Relaxed point defects in Rb3AlO3 (C2/m)

Each is one defect in a periodic cell, named by the atoms that it adds and removes. Nearby atoms may have rearranged, and its site needn't be the most stable one. Unless it was free, the lattice is the bulk crystal's, which may come from another functional.

F in place of one O atom (Al8FO23Rb24, charge +1), loosely relaxed in r2SCAN:
56
Lattice="-5.332 -5.708 6.5459 -5.332 5.708 6.5459 -9.2112 -5.708 -6.5823" pbc="T T T"
F -7.69 -4.296 -4.938
Rb -10.117 -3.467 -3.269
O -12.462 -7.166 -1.716
O -12.443 -4.267 -1.735
Al -11.807 -5.717 -0.967
O -9.979 -5.728 -0.893
Rb -7.285 -3.093 -0.003
Rb -10.894 -2.622 -0.001
Rb -3.67 -2.632 -0.03
O -8.213 -0.017 0.843
O -11.849 -5.718 0.863
Al -10.023 -5.713 0.94
Al -13.694 -0.09 0.862
Al -6.384 -0.017 0.918
O -0.912 0.078 0.889
O -9.374 -7.158 1.705
O -9.37 -4.268 1.692
O -5.727 -1.455 1.679
O -12.971 -1.377 1.724
O -5.726 1.427 1.677
Rb -14.196 -5.693 2.241
Rb -6.918 -5.707 2.242
Rb -10.51 -0.002 2.278
Rb -3.291 -0.023 2.254
Rb -4.48 -3.469 3.241
Rb -15.41 -2.252 3.244
Rb -11.709 -7.854 3.325
Rb -11.754 -3.486 3.267
Rb -8.106 -2.24 3.257
Rb -8.096 2.252 3.275
Rb -16.597 -5.71 4.218
Rb -5.691 -0.002 4.232
Rb -9.288 -5.655 4.278
Rb -12.953 -0.029 4.306
O -14.152 -7.165 4.788
O -14.161 -4.27 4.819
O -6.853 -4.226 4.833
O -10.52 -1.436 4.81
O -10.53 1.437 4.785
O -18.92 -5.677 5.646
Al -13.505 -5.722 5.562
O -11.677 -5.733 5.627
Al -6.222 -5.667 5.58
Al -9.859 0.006 5.568
O -8.032 0.006 5.647
Rb -16.179 -3.067 6.513
Rb -8.995 -3.07 6.536
Rb -12.588 -2.644 6.541
Rb -5.385 -2.566 6.526
Rb -5.352 2.563 6.527
O -9.904 0.011 7.395
Al -8.079 0.005 7.479
O -7.427 -1.442 8.242
O -7.419 1.449 8.233
Rb -9.831 -2.237 9.797
O -12.189 -1.419 11.413
